Relaxed surfaces of TlCuRe2O8 (P-3m1)

Miller indices refer to the conventional cell with roughly a = 5.9 Å, c = 7.5 Å. A slab's termination, or an adsorbate's site, needn't be the most stable one. Unless it was free, the lattice is the bulk crystal's, which may come from another functional.

A (01-12) slab (4 Cu, 32 O, 8 Re and 4 Tl atoms), relaxed in r2SCAN+rVV10 with the first 18 atoms held:
48
Lattice="5.7514 0 0 0 12.2536 0 0 0 26.0097" pbc="T T F"
Re 0 6.42 11.096
O 0 0.013 11.51
Tl 2.876 4.049 11.555
O 0 8.086 11.599
Cu 0 10.176 11.555
Re 0 1.679 12.013
O 0 5.412 12.504
O 1.426 2.021 12.949
O 4.325 2.021 12.949
O 1.449 10.126 13.061
O 4.302 10.126 13.061
O 2.876 6.736 13.506
Re 2.876 10.469 13.997
O 2.876 4.062 14.411
Cu 2.876 1.972 14.455
Tl 0 8.099 14.455
O 2.876 12.135 14.5
Re 2.876 5.728 14.913
O 1.471 2.154 7.25
O 4.28 2.154 7.25
O 2.876 10.991 7.81
Re 2.876 2.74 8.056
O 2.876 4.492 8.119
O 2.876 8.194 8.448
Tl 0 0.299 8.485
Cu 2.876 6.314 8.715
Re 2.876 9.831 9.085
O 2.876 2.077 9.663
O 1.454 10.11 10.044
O 4.297 10.11 10.044
O 1.419 6.088 10.146
O 4.332 6.088 10.146
O 0 2.692 10.61
O 2.876 9.456 15.4
O 1.456 6.06 15.863
O 4.295 6.06 15.863
O 1.422 2.038 15.966
O 4.33 2.038 15.966
O 0 10.071 16.347
Re 0 2.317 16.925
Cu 0 5.834 17.295
Tl 2.876 11.849 17.524
O 0 3.954 17.562
O 0 7.656 17.89
Re 0 9.408 17.954
O 0 1.157 18.2
O 1.405 9.994 18.759
O 4.347 9.994 18.759

A (10-12) slab (4 Cu, 32 O, 8 Re and 4 Tl atoms), relaxed in r2SCAN+rVV10 with the first 22 atoms held:
48
Lattice="5.7514 0 0 0 12.2536 0 0 0 27.0531" pbc="T T F"
O 0 1.447 11.169
O 1.426 8.872 11.545
O 4.325 8.872 11.545
Re 0 7.875 11.568
Tl 0 4.155 12.076
Cu 2.876 10.282 12.076
Re 0 0.435 12.585
O 1.426 11.692 12.608
O 4.325 11.692 12.608
O 0 6.863 12.983
O 2.876 2.818 13.061
O 0 1.443 13.992
O 2.876 9.651 14.07
O 1.449 4.822 14.445
O 4.302 4.822 14.445
Re 2.876 3.826 14.468
Tl 2.876 0.106 14.977
Cu 0 6.232 14.977
O 1.449 7.642 15.508
O 4.302 7.642 15.508
Re 2.876 8.639 15.485
O 2.876 2.814 15.884
O 2.876 10.797 7.429
O 2.876 5.702 8.408
O 1.452 0.754 8.522
O 4.3 0.754 8.522
Re 2.876 12.016 8.647
Tl 2.876 8.345 9.107
Cu 0 1.984 9.212
O 1.443 3.497 9.495
O 4.309 3.497 9.495
Re 2.876 4.481 9.627
O 0 6.885 10.152
O 2.876 11.133 10.159
O 2.876 5.263 11.176
O 0 11.251 15.878
O 0 5.381 16.894
O 2.876 9.629 16.901
Re 0 12.033 17.426
O 1.433 0.763 17.558
O 4.318 0.763 17.558
Cu 2.876 2.276 17.841
Tl 0 8.169 17.946
Re 0 4.498 18.406
O 1.424 3.507 18.531
O 4.328 3.507 18.531
O 0 10.812 18.645
O 0 5.717 19.624

A (0001) slab (4 Cu, 32 O, 8 Re and 4 Tl atoms), relaxed in r2SCAN+rVV10 with the first 22 atoms held:
48
Lattice="5.7514 0 0 0 9.9618 0 0 0 28.7907" pbc="T T F"
O 1.449 0.837 12.081
O 4.302 0.837 12.081
O 2.876 3.307 12.081
O 1.426 5.818 12.081
O 4.325 5.818 12.081
O 0 8.288 12.081
Re 2.876 1.66 12.643
Re 0 6.641 12.643
Tl 0 0 14.395
O 2.876 1.66 14.374
O 0 3.321 14.417
Tl 2.876 4.981 14.395
O 0 6.641 14.374
O 2.876 8.301 14.417
Re 0 3.321 16.148
Re 2.876 8.301 16.148
O 0 1.673 16.71
O 1.426 4.144 16.71
O 4.325 4.144 16.71
O 2.876 6.654 16.71
O 1.449 9.125 16.71
O 4.302 9.125 16.71
O 0 3.201 7.307
O 2.876 8.361 7.275
Tl 0 0.154 7.467
Re 0 3.337 9.023
Re 2.876 8.326 8.995
O 1.432 9.168 9.526
O 4.32 9.168 9.526
O 0 1.676 9.609
O 1.417 4.171 9.567
O 4.334 4.171 9.567
O 2.876 6.703 9.584
Cu 2.876 4.984 10.759
Cu 0 9.958 10.874
Cu 2.876 4.984 17.917
Cu 0 9.958 18.031
O 1.459 0.81 19.224
O 4.293 0.81 19.224
O 2.876 3.305 19.182
O 0 8.24 19.207
O 1.444 5.774 19.265
O 4.307 5.774 19.265
Re 2.876 1.644 19.768
Re 0 6.617 19.796
Tl 2.876 4.827 21.323
O 2.876 1.78 21.484
O 0 6.582 21.516

A (01-12) slab (6 Cu, 48 O, 12 Re and 6 Tl atoms), relaxed in r2SCAN+rVV10 with the first 28 atoms held:
72
Lattice="5.7514 0 0 0 12.2536 0 0 0 31.8105" pbc="T T F"
O 1.426 2.021 12.949
O 4.325 2.021 12.949
O 1.449 10.126 13.061
O 4.302 10.126 13.061
O 2.876 6.736 13.506
Re 2.876 10.469 13.997
O 2.876 4.062 14.411
Cu 2.876 1.972 14.455
Tl 0 8.099 14.455
O 2.876 12.135 14.5
Re 2.876 5.728 14.913
O 2.876 9.461 15.404
O 1.449 6.071 15.849
O 4.302 6.071 15.849
O 1.426 1.922 15.961
O 4.325 1.922 15.961
O 0 10.786 16.406
Re 0 2.265 16.897
O 0 8.111 17.311
O 0 3.931 17.4
Cu 0 6.021 17.355
Tl 2.876 12.148 17.355
Re 0 9.777 17.814
O 0 1.257 18.305
O 1.426 10.12 18.75
O 4.325 10.12 18.75
O 1.449 5.972 18.862
O 4.302 5.972 18.862
O 1.472 2.089 7.355
O 4.279 2.089 7.355
O 2.876 10.933 7.831
Re 2.876 2.673 8.165
O 2.876 4.425 8.227
Tl 0 0.16 8.447
O 2.876 8.136 8.45
Cu 2.876 6.261 8.774
Re 2.876 9.765 9.1
O 2.876 2.012 9.771
O 1.451 10.038 10.059
O 4.3 10.038 10.059
O 1.418 6.114 10.206
O 4.333 6.114 10.206
O 0 2.8 10.653
Re 0 6.425 11.163
O 0 0.07 11.399
Cu 0 10.235 11.54
Tl 2.876 4.048 11.622
O 0 8.074 11.7
Re 0 1.713 11.995
O 0 5.39 12.549
O 2.876 2.603 19.261
Re 2.876 6.28 19.816
O 2.876 12.173 20.111
Tl 0 3.945 20.189
Cu 2.876 10.011 20.271
O 2.876 7.923 20.411
Re 2.876 1.568 20.648
O 2.876 5.193 21.157
O 1.457 1.879 21.605
O 4.294 1.879 21.605
O 1.424 10.208 21.752
O 4.327 10.208 21.752
O 0 5.981 22.04
Re 0 10.481 22.71
Cu 0 1.732 23.036
Tl 2.876 7.833 23.363
O 0 12.111 23.361
O 0 3.568 23.584
Re 0 5.32 23.646
O 0 9.313 23.979
O 1.403 5.904 24.456
O 4.348 5.904 24.456
